Relaxed crystal structures

Gd7Rh3 (P63mc), relaxed in r2SCAN:
{"group": "P6_3mc", "cell": {"a": 9.865, "c": 6.256}, "sites": [["Gd", "2b", "1/3", "2/3", 0], ["Gd", "6c", 0.1284, 0.8716, 0.2152], ["Gd", "6c", 0.4613, 0.5387, 0.525], ["Rh", "6c", 0.188, 0.812, 0.7684]]}

Y7Pt3 (P63mc), relaxed in PBE:
{"group": "P6_3mc", "cell": {"a": 9.912, "c": 6.336}, "sites": [["Y", "2b", "1/3", "2/3", 0], ["Y", "6c", 0.1267, 0.8733, 0.1916], ["Y", "6c", 0.4603, 0.5397, 0.5057], ["Pt", "6c", 0.1898, 0.8102, 0.7664]]}

Sc7Pt3 (P63mc), relaxed in r2SCAN:
{"group": "P6_3mc", "cell": {"a": 9.238, "c": 5.852}, "sites": [["Sc", "2b", "1/3", "2/3", 0], ["Sc", "6c", 0.1294, 0.8706, 0.1862], ["Sc", "6c", 0.4629, 0.5371, 0.4885], ["Pt", "6c", 0.1899, 0.8101, 0.7541]]}

Sc7As3 (P63mc), relaxed in r2SCAN:
{"group": "P6_3mc", "cell": {"a": 9.162, "c": 5.773}, "sites": [["Sc", "2b", "1/3", "2/3", 0], ["Sc", "6c", 0.1242, 0.8758, 0.1609], ["Sc", "6c", 0.4665, 0.5335, 0.4151], ["As", "6c", 0.1923, 0.8077, 0.7116]]}

Y7As3 (P63mc), relaxed in r2SCAN:
{"group": "P6_3mc", "cell": {"a": 9.802, "c": 6.411}, "sites": [["Y", "2b", "1/3", "2/3", 0], ["Y", "6c", 0.1226, 0.8774, 0.1453], ["Y", "6c", 0.4629, 0.5371, 0.4282], ["As", "6c", 0.1928, 0.8072, 0.7257]]}

Sc6ZrAs3 (P63mc), relaxed in r2SCAN:
{"group": "P6_3mc", "cell": {"a": 9.118, "c": 5.843}, "sites": [["Zr", "2b", "1/3", "2/3", 0], ["Sc", "6c", 0.1248, 0.8752, 0.1479], ["Sc", "6c", 0.4622, 0.5378, 0.4064], ["As", "6c", 0.1922, 0.8078, 0.7102]]}

Yb7As3 (P63mc), relaxed in r2SCAN:
{"group": "P6_3mc", "cell": {"a": 9.94, "c": 6.369}, "sites": [["Yb", "2b", "1/3", "2/3", 0], ["Yb", "6c", 0.1216, 0.8784, 0.1894], ["Yb", "6c", 0.4611, 0.5389, 0.4774], ["As", "6c", 0.1909, 0.8091, 0.7598]]}

Ca7As3 (P63mc), relaxed in r2SCAN:
{"group": "P6_3mc", "cell": {"a": 10.224, "c": 6.567}, "sites": [["Ca", "2b", "1/3", "2/3", 0], ["Ca", "6c", 0.1249, 0.8751, 0.2021], ["Ca", "6c", 0.46, 0.54, 0.5064], ["As", "6c", 0.1878, 0.8122, 0.7728]]}
